Relaxed point defects in Sm3IrIn5 (P-62m)

Each is one defect in a periodic cell, named by the atoms that it adds and removes. Nearby atoms may have rearranged, and its site needn't be the most stable one. Unless it was free, the lattice is the bulk crystal's, which may come from another functional.

One In vacancy (In29Ir6Sm18), relaxed in r2SCAN:
53
Lattice="8.3179 0 -7.6234 -4.159 7.2036 -7.6234 4.159 7.2036 7.6234" pbc="T T T"
Ir 4.059 7.204 -13.371
Sm 5.27 5.313 -11.435
Sm 1.927 7.204 -11.435
Sm 5.27 9.094 -11.435
In -1.297 7.204 -9.383
Ir 4.185 7.204 -9.441
In 6.974 2.465 -9.194
In 2.738 4.801 -9.195
In 7.014 7.204 -9.197
In 2.738 9.606 -9.195
In 6.974 11.942 -9.194
Sm 5.426 4.998 -7.622
Sm 1.4 7.204 -7.587
Sm 5.426 9.409 -7.622
In 6.91 2.5 -6.032
In 2.685 4.791 -6.014
In 6.994 7.204 -6.024
In 2.685 9.616 -6.014
In 6.91 11.907 -6.032
Ir 4.176 7.204 -5.807
In -0.135 5.088 -5.43
In -0.135 9.32 -5.43
In 4.156 2.431 -5.34
In 8.349 4.815 -5.274
In 8.349 9.592 -5.274
In 4.156 11.976 -5.34
Sm 1.13 1.947 -3.83
Sm 5.256 5.299 -3.814
Sm 1.962 7.204 -3.775
Sm 10.279 7.204 -3.813
Sm 5.256 9.108 -3.814
Sm 1.13 12.46 -3.83
In 4.169 2.43 -2.352
In 0.004 4.822 -2.428
In 0.004 9.585 -2.428
In 4.169 11.977 -2.352
In 8.345 4.783 -2.288
In 8.345 9.624 -2.288
Ir 4.158 7.204 -1.796
In 2.715 4.731 -1.556
In 6.994 7.204 -1.587
In 2.715 9.676 -1.556
Sm 5.449 4.969 -0.007
Sm 1.643 7.204 0.048
Sm 9.949 7.204 0.002
Sm 5.449 9.438 -0.007
Sm 1.352 1.967 0.125
Sm 1.352 12.44 0.125
In 2.784 4.683 1.614
In 6.993 7.204 1.588
In 2.784 9.724 1.614
Ir 4.161 7.204 1.835
Ir 4.19 7.204 5.782
